Relaxed crystal structures

Zn3N2 (Ia-3), relaxed in HSE06:
{"group": "Ia-3", "cell": {"a": 9.744}, "sites": [["Zn", "48e", 0.0998, 0.1471, 0.6246], ["N", "8a", 0, 0, 0], ["N", "24d", 0.2713, 0, 0.25]]}

CdBr (C2/m), relaxed in HSE06:
{"group": "C2/m", "cell": {"a": 12.184, "b": 4.114, "c": 6.714, "beta": 119.75}, "sites": [["Cd", "4i", 0.1218, 0, 0.0583], ["Br", "4i", 0.2042, 0, 0.7247]]}

CdBr (R-3m), relaxed in HSE06:
{"group": "R-3m", "cell": {"a": 4.083, "c": 28.961}, "sites": [["Cd", "6c", 0, 0, 0.0463], ["Br", "6c", 0, 0, 0.2351]]}

In4Se3 (Pnnm), relaxed in HSE06:
{"group": "Pnnm", "cell": {"a": 12.476, "b": 15.791, "c": 4.102}, "sites": [["In", "4g", 0.0306, 0.1901, 0], ["In", "4g", 0.1087, 0.425, 0], ["In", "4g", 0.1461, 0.0394, 0], ["In", "4g", 0.1573, 0.7111, 0], ["Se", "4g", 0.3444, 0.4347, 0], ["Se", "4g", 0.3492, 0.1012, 0], ["Se", "4g", 0.3556, 0.7714, 0]]}

In6Se7 (P21/m), relaxed in HSE06:
{"group": "P2_1/m", "cell": {"a": 9.523, "b": 4.09, "c": 17.985, "beta": 101}, "sites": [["In", "2e", 0.0177, 0.25, 0.1021], ["In", "2e", 0.077, 0.25, 0.6289], ["In", "2e", 0.3298, 0.25, 0.9668], ["In", "2e", 0.4837, 0.25, 0.7749], ["In", "2e", 0.6462, 0.25, 0.4521], ["In", "2e", 0.8211, 0.25, 0.6843], ["Se", "2e", 0.1215, 0.25, 0.8464], ["Se", "2e", 0.167, 0.25, 0.4986], ["Se", "2e", 0.2333, 0.25, 0.2292], ["Se", "2e", 0.5294, 0.25, 0.091], ["Se", "2e", 0.5596, 0.25, 0.5906], ["Se", "2e", 0.747, 0.25, 0.3188], ["Se", "2e", 0.8311, 0.25, 0.9667]]}

W17O47 (P2/m), relaxed in HSE06:
{"group": "P2/m", "cell": {"a": 12.301, "b": 3.772, "c": 18.85, "beta": 102.54}, "sites": [["W", "1a", 0, 0, 0], ["W", "2m", 0.0016, 0, 0.1934], ["W", "2m", 0.0782, 0, 0.6237], ["W", "2m", 0.2185, 0, 0.467], ["W", "2m", 0.2595, 0, 0.7839], ["W", "2m", 0.2813, 0, 0.9596], ["W", "2m", 0.3032, 0, 0.2903], ["W", "2m", 0.3927, 0, 0.6499], ["W", "2m", 0.4678, 0, 0.1443], ["O", "1b", 0, 0.5, 0], ["O", "2m", 0.0316, 0, 0.1043], ["O", "2m", 0.0715, 0, 0.4013], ["O", "2m", 0.0929, 0, 0.7327], ["O", "2m", 0.1227, 0, 0.5395], ["O", "2m", 0.1441, 0, 0.2464], ["O", "2m", 0.1594, 0, 0.9977], ["O", "2m", 0.172, 0, 0.8592], ["O", "2m", 0.2442, 0, 0.676], ["O", "2m", 0.2772, 0, 0.3843], ["O", "2m", 0.339, 0, 0.5505], ["O", "2m", 0.3602, 0, 0.1951], ["O", "2m", 0.3725, 0, 0.8806], ["O", "2m", 0.392, 0, 0.0463], ["O", "2m", 0.4125, 0, 0.7626], ["O", "2m", 0.4571, 0, 0.3358], ["O", "2n", 0.0054, 0.5, 0.8047], ["O", "2n", 0.0822, 0.5, 0.6291], ["O", "2n", 0.2189, 0.5, 0.4682], ["O", "2n", 0.2594, 0.5, 0.7829], ["O", "2n", 0.2867, 0.5, 0.9565], ["O", "2n", 0.3024, 0.5, 0.2861], ["O", "2n", 0.3899, 0.5, 0.652], ["O", "2n", 0.4758, 0.5, 0.1428]]}
